Relaxed point defects in VMg3O4 (Cmmm)

Each is one defect in a periodic cell, named by the atoms that it adds and removes. Nearby atoms may have rearranged, and its site needn't be the most stable one. Unless it was free, the lattice is the bulk crystal's, which may come from another functional.

One V vacancy (Mg36O48V11, net moment 1 μB), relaxed in r2SCAN+U:
95
Lattice="-6.0161 8.4934 0 6.0169 0.0006 8.9291 -6.0161 8.4934 -17.8583" pbc="T T T"
Mg -7.469 10.593 -16.419
V -6.016 8.493 -14.963
O -6.016 10.602 -14.885
V -9.024 12.74 -14.88
O -9.019 14.899 -14.869
O -4.531 8.493 -13.438
Mg -7.522 10.633 -13.399
O -7.455 12.741 -13.394
Mg -7.521 14.848 -13.388
V -6.016 8.493 -11.88
Mg -3.023 8.494 -11.911
O -6.016 10.635 -11.91
V -9.024 12.74 -11.908
Mg -6.016 12.731 -11.893
O -9.029 14.899 -11.918
O -1.512 8.494 -10.555
Mg -4.498 6.376 -10.418
O -4.444 8.494 -10.412
Mg -4.497 10.612 -10.418
O -7.478 12.722 -10.429
O -4.554 12.722 -10.429
Mg -7.468 14.888 -10.369
V -3.008 4.247 -8.929
O -2.983 6.419 -8.929
V -6.016 8.493 -8.929
Mg -2.907 8.494 -8.929
O -6.016 10.635 -8.929
O -2.983 10.568 -8.929
Mg -6.016 12.719 -8.929
O -6.015 14.72 -8.929
Mg -1.452 6.395 -7.49
Mg -4.562 14.888 -7.49
Mg -4.498 6.376 -7.441
O -4.444 8.494 -7.446
Mg -4.497 10.612 -7.441
O -7.478 12.722 -7.43
O -4.554 12.722 -7.43
O -1.512 8.494 -7.303
V -3.008 4.247 -5.951
O 0.001 6.386 -5.956
V -6.016 8.493 -5.978
Mg -6.016 12.731 -5.965
O -3.013 6.405 -5.941
Mg -3.023 8.494 -5.947
O -6.016 10.635 -5.948
O -3.012 10.582 -5.94
Mg -1.506 2.139 -4.459
O -1.439 4.247 -4.465
Mg -1.505 6.355 -4.47
O -1.484 8.494 -4.509
Mg -4.51 10.633 -4.459
O -4.577 12.74 -4.465
Mg -4.509 14.848 -4.47
O -4.531 8.493 -4.42
V -3.008 4.247 -2.978
Mg 0 4.256 -2.964
O -3.003 6.405 -2.989
O 0.001 6.352 -2.981
Mg -2.992 8.494 -2.982
O -6.016 10.602 -2.973
O -3.002 10.582 -2.989
V -6.016 8.493 -2.896
O -4.504 8.493 -1.626
O -1.462 4.265 -1.5
O 1.462 4.265 -1.5
Mg -1.518 6.376 -1.488
O -1.571 8.494 -1.483
Mg -1.517 10.612 -1.488
Mg -1.453 2.099 -1.439
Mg -4.563 10.593 -1.439
O 0 2.267 0
V -3.008 4.247 0
Mg 0 4.269 0
O -3.032 6.419 0
O 0.001 6.353 0
Mg -3.108 8.494 0
O -3.032 10.568 0
Mg 1.453 2.099 1.439
O -1.462 4.265 1.5
O 1.462 4.265 1.5
Mg -1.518 6.376 1.488
O -1.571 8.494 1.483
Mg -1.517 10.612 1.488
O -4.504 8.493 1.626
O 3.014 2.089 2.989
Mg 0 4.256 2.964
O 0.001 6.352 2.981
Mg -2.992 8.494 2.982
Mg 1.506 2.139 4.459
O 1.439 4.247 4.465
Mg 1.507 6.355 4.47
O -1.484 8.494 4.509
O 3.004 2.089 5.94
O 0.001 6.386 5.956
Mg 1.454 6.395 7.49
